Relaxed structures: P-6m2 MoC(10-11) on Fm-3m TiN(100)

4 cells of MoC(10-11) on 5 of TiN(100), with [1-210] along [011]; the film is strained by +2.9% and −1.1% in the plane and −0.2% along its normal. The learned potential PET-MAD placed the film on the substrate, for up to three pairs of terminations. DFT then relaxed up to 6 Å on each side of the interface, with the rest of the substrate held and the rest of the film rigid, and the same atoms of each slab alone.

The interface (28 C, 28 Mo, 30 N and 30 Ti atoms), relaxed in r2SCAN+rVV10:
116
Lattice="2.9929 0 0 0 14.9645 0 0 0 38.4" pbc="T T F"
N 0.001 0 7.11
N 0.001 2.993 7.11
N 0.001 5.985 7.11
N 0.001 8.978 7.11
N 0.001 11.971 7.11
Ti 1.496 1.494 7.292
Ti 1.496 4.487 7.292
Ti 1.496 7.48 7.292
Ti 1.496 10.473 7.292
Ti 1.496 13.466 7.292
N 1.496 1.495 9.273
Ti 2.991 2.991 9.293
N 1.496 4.488 9.273
Ti 2.991 5.984 9.293
N 1.496 7.48 9.273
Ti 2.991 8.977 9.293
N 1.496 10.473 9.273
Ti 2.991 11.969 9.293
N 1.496 13.466 9.273
Ti 2.991 14.962 9.293
N 2.992 -0.001 11.403
Ti 1.494 1.496 11.373
N 2.992 2.992 11.403
Ti 1.494 4.489 11.373
N 2.992 5.984 11.403
Ti 1.494 7.482 11.373
N 2.992 8.977 11.403
Ti 1.494 10.475 11.373
N 2.992 11.97 11.403
Ti 1.494 13.468 11.373
N 1.493 1.507 13.432
Ti 2.985 3.017 13.483
N 1.497 4.507 13.517
Ti 0.01 6.004 13.537
Ti 2.984 8.963 13.543
N 1.492 10.459 13.532
Ti 0.002 11.941 13.511
N 1.498 13.451 13.452
Ti 0.004 14.953 13.456
N 1.499 7.486 13.554
Ti 1.494 1.519 15.486
Ti 1.528 13.444 15.518
N 0.009 14.96 15.486
N 2.983 2.998 15.587
Ti 1.477 4.474 15.665
N 0.013 5.97 15.712
N 2.992 8.982 15.732
Ti 1.453 10.488 15.703
N 2.986 11.973 15.651
Ti 1.537 7.472 15.755
Ti 0.117 0.037 17.474
N 1.465 1.424 17.544
Ti 2.837 2.843 17.7
N 1.542 13.594 17.652
N 1.448 4.337 17.774
N 1.601 7.453 17.812
N 1.406 10.578 17.778
Ti 2.913 12.134 17.78
Ti 0.185 5.909 17.909
Ti 2.958 9.04 17.935
Mo 0.923 3.632 19.902
Mo 2.102 7.286 19.921
Mo 0.908 10.951 19.92
Mo 2.09 14.657 19.903
C 2.373 2.057 20.155
C 0.628 5.749 20.187
C 2.4 9.385 20.173
C 0.645 13.075 20.194
Mo 0.795 1.458 21.657
Mo 2.237 5.202 21.749
Mo 2.238 12.622 21.729
Mo 0.783 8.896 21.751
C 2.256 14.798 22.013
C 0.768 3.6 22.077
C 2.249 7.326 22.114
C 0.781 11.034 22.09
Mo 2.258 3.076 23.593
Mo 0.765 6.817 23.622
Mo 2.261 10.551 23.616
Mo 0.769 14.306 23.58
C 0.769 1.488 23.89
C 2.258 5.231 23.93
C 0.765 8.975 23.933
C 2.263 12.725 23.914
Mo 2.262 0.983 25.465
Mo 0.765 4.724 25.465
Mo 2.262 8.466 25.465
Mo 0.765 12.207 25.465
C 2.263 3.137 25.787
C 0.767 6.878 25.787
C 2.263 10.619 25.787
C 0.767 14.36 25.787
Mo 0.766 2.653 27.328
Mo 2.263 6.394 27.328
Mo 0.766 10.135 27.328
Mo 2.263 13.876 27.328
C 2.263 1.074 27.646
C 0.767 4.815 27.646
C 2.263 8.556 27.646
C 0.767 12.297 27.646
Mo 0.768 0.572 29.213
Mo 2.264 4.313 29.213
Mo 0.768 8.054 29.213
Mo 2.264 11.796 29.213
C 0.769 2.712 29.499
C 2.265 6.453 29.499
C 0.769 10.194 29.499
C 2.265 13.935 29.499
Mo 2.265 2.179 31.063
Mo 0.768 5.92 31.063
Mo 2.265 9.661 31.063
Mo 0.768 13.402 31.063
C 0.768 0.686 31.298
C 2.264 4.427 31.298
C 0.768 8.168 31.298
C 2.264 11.909 31.298

The strained slab of P-6m2 MoC(10-11) alone (28 C and 28 Mo atoms), relaxed in r2SCAN+rVV10:
56
Lattice="2.9929 0 0 0 14.9645 0 0 0 25.6" pbc="T T F"
Mo 0.777 3.558 7.119
Mo 2.273 7.299 7.119
Mo 0.777 11.04 7.119
Mo 2.273 14.781 7.119
C 2.273 2.014 7.347
C 0.777 5.755 7.346
C 2.273 9.496 7.346
C 0.777 13.237 7.346
Mo 0.777 1.48 8.892
Mo 2.273 5.222 8.892
Mo 0.777 8.963 8.892
Mo 2.273 12.704 8.892
C 0.777 3.627 9.194
C 2.273 7.368 9.194
C 0.777 11.109 9.194
C 2.273 14.85 9.194
Mo 2.273 3.113 10.759
Mo 0.777 6.854 10.759
Mo 2.273 10.595 10.759
Mo 0.777 14.336 10.759
C 0.777 1.534 11.077
C 2.273 5.276 11.077
C 0.777 9.017 11.077
C 2.273 12.758 11.077
Mo 2.273 1.019 12.622
Mo 0.777 4.76 12.622
Mo 2.273 8.502 12.622
Mo 0.777 12.243 12.622
C 2.274 3.173 12.944
C 0.778 6.914 12.944
C 2.274 10.655 12.944
C 0.778 14.396 12.944
Mo 0.777 2.688 14.485
Mo 2.274 6.43 14.485
Mo 0.777 10.171 14.485
Mo 2.274 13.912 14.485
C 2.275 1.11 14.803
C 0.778 4.851 14.803
C 2.275 8.592 14.803
C 0.778 12.333 14.803
Mo 0.779 0.608 16.37
Mo 2.275 4.349 16.37
Mo 0.779 8.09 16.37
Mo 2.275 11.831 16.37
C 0.78 2.748 16.656
C 2.276 6.489 16.656
C 0.78 10.23 16.656
C 2.276 13.971 16.656
Mo 2.276 2.215 18.22
Mo 0.779 5.956 18.22
Mo 2.276 9.697 18.22
Mo 0.779 13.438 18.22
C 0.779 0.722 18.455
C 2.276 4.463 18.455
C 0.779 8.204 18.455
C 2.276 11.945 18.455
